Relaxed crystal structures

CoAl2O4 (Fd-3m), relaxed in r2SCAN+U+rVV10:
{"group": "Fd-3m", "origin": 2, "cell": {"a": 8.091}, "sites": [["Co", "8a", 0.125, 0.125, 0.125], ["Al", "16d", 0.5, 0.5, 0.5], ["O", "32e", 0.2646, 0.2646, 0.2646]]}

La2CoHfO6 (P21/c), relaxed in r2SCAN+U+rVV10:
{"group": "P2_1/n", "cell": {"a": 5.644, "b": 5.778, "c": 8.052, "beta": 89.72}, "sites": [["La", "4e", 0.5117, 0.5473, 0.2513], ["Co", "2c", 0, 0.5, 0], ["Hf", "2b", 0.5, 0, 0], ["O", "4e", 0.2058, 0.2012, 0.951], ["O", "4e", 0.3004, 0.7081, 0.9465], ["O", "4e", 0.4028, 0.9682, 0.2471]]}

Mg3CoO4 (Pm-3m), relaxed in r2SCAN+U+rVV10:
{"group": "Pm-3m", "cell": {"a": 4.209}, "sites": [["Co", "1a", 0, 0, 0], ["Mg", "3c", 0, 0.5, 0.5], ["O", "1b", 0.5, 0.5, 0.5], ["O", "3d", 0.5, 0, 0]]}

Sm2CoHfO6 (P21/c), relaxed in r2SCAN+U+rVV10:
{"group": "P2_1/n", "cell": {"a": 5.472, "b": 5.77, "c": 7.908, "beta": 88.99}, "sites": [["Sm", "4e", 0.5202, 0.5646, 0.2522], ["Co", "2c", 0, 0.5, 0], ["Hf", "2b", 0.5, 0, 0], ["O", "4e", 0.1952, 0.1932, 0.943], ["O", "4e", 0.31, 0.7022, 0.9362], ["O", "4e", 0.3817, 0.9541, 0.2477]]}

CoSc2O4 (Fd-3m), relaxed in r2SCAN+U+rVV10:
{"group": "Fd-3m", "origin": 2, "cell": {"a": 8.724}, "sites": [["Co", "8a", 0.125, 0.125, 0.125], ["Sc", "16d", 0.5, 0.5, 0.5], ["O", "32e", 0.2591, 0.2591, 0.2591]]}

MnSc2O4 (Fd-3m), relaxed in r2SCAN+U+rVV10:
{"group": "Fd-3m", "origin": 2, "cell": {"a": 8.819}, "sites": [["Mn", "8a", 0.125, 0.125, 0.125], ["Sc", "16d", 0.5, 0.5, 0.5], ["O", "32e", 0.2613, 0.2613, 0.2613]]}

Y2CoHfO6 (P21/c), relaxed in r2SCAN+U+rVV10:
{"group": "P2_1/n", "cell": {"a": 5.384, "b": 5.692, "c": 7.889, "beta": 88.44}, "sites": [["Y", "4e", 0.5239, 0.567, 0.255], ["Co", "2c", 0, 0.5, 0], ["Hf", "2b", 0.5, 0, 0], ["O", "4e", 0.1913, 0.1918, 0.9388], ["O", "4e", 0.3118, 0.7004, 0.9261], ["O", "4e", 0.367, 0.9416, 0.2457]]}

CoSc2HfO6 (Ibca), relaxed in r2SCAN+U+rVV10:
{"group": "Ibca", "cell": {"a": 9.774, "b": 9.796, "c": 9.812}, "sites": [["Co", "8b", 0.25, 0.25, 0.25], ["Hf", "8c", 0.9636, 0, 0.25], ["Sc", "8d", 0.25, 0.9645, 0], ["Sc", "8e", 0, 0.25, 0.9642], ["O", "16f", 0.3959, 0.1497, 0.3808], ["O", "16f", 0.3816, 0.3947, 0.1542], ["O", "16f", 0.1524, 0.3814, 0.3923]]}

Co2MnSc6O12 (I41/amd), relaxed in r2SCAN+U+rVV10:
{"group": "I4_1/amd", "origin": 2, "cell": {"a": 6.192, "c": 26.273}, "sites": [["Mn", "4b", 0, 0.25, 0.375], ["Co", "8e", 0, 0.25, 0.0418], ["Sc", "8d", 0, 0, 0.5], ["Sc", "16h", 0, -0.0009, 0.1671], ["O", "16h", 0, 0.5179, 0.0866], ["O", "16h", 0, 0.5232, 0.4206], ["O", "16h", 0, 0.5178, 0.7526]]}

Ca3CoHfO6 (C2/c), relaxed in r2SCAN+U+rVV10:
{"group": "C2/c", "cell": {"a": 9.041, "b": 9.501, "c": 6.547, "beta": 93.12}, "sites": [["Ca", "4e", 0, 0.1009, 0.25], ["Ca", "8f", 0.1796, 0.4244, 0.3997], ["Co", "4e", 0, 0.7455, 0.25], ["Hf", "4c", 0.25, 0.25, 0], ["O", "8f", 0.054, 0.3557, 0.0368], ["O", "8f", 0.1244, 0.0783, 0.9113], ["O", "8f", 0.2353, 0.3134, 0.6999]]}

Ca4HfO6 (R-3c), no spin, relaxed in r2SCAN+U+rVV10:
{"group": "R-3c", "cell": {"a": 9.475, "c": 11.425}, "sites": [["Ca", "6a", 0, 0, 0.25], ["Ca", "18e", 0.3507, 0, 0.25], ["Hf", "6b", 0, 0, 0], ["O", "36f", 0.0312, 0.1903, 0.3929]]}

MgCo2Al6O12 (I41/amd), relaxed in r2SCAN+U+rVV10:
{"group": "I4_1/amd", "origin": 2, "cell": {"a": 5.716, "c": 24.254}, "sites": [["Mg", "4b", 0, 0.25, 0.375], ["Co", "8e", 0, 0.25, 0.0415], ["Al", "8d", 0, 0, 0.5], ["Al", "16h", 0, 0.0011, 0.1666], ["O", "16h", 0, 0.529, 0.0881], ["O", "16h", 0, 0.5271, 0.4212], ["O", "16h", 0, 0.5292, 0.7549]]}

CoAl2O4 (Pnma), relaxed in r2SCAN+U+rVV10:
{"group": "Pnma", "cell": {"a": 10.016, "b": 5.802, "c": 4.765}, "sites": [["Al", "4a", 0, 0, 0], ["Co", "4c", 0.2724, 0.25, 0.9877], ["Al", "4c", 0.0907, 0.25, 0.4304], ["O", "4c", 0.0797, 0.25, 0.7924], ["O", "4c", 0.4363, 0.25, 0.2669], ["O", "8d", 0.1514, 0.0101, 0.2448]]}
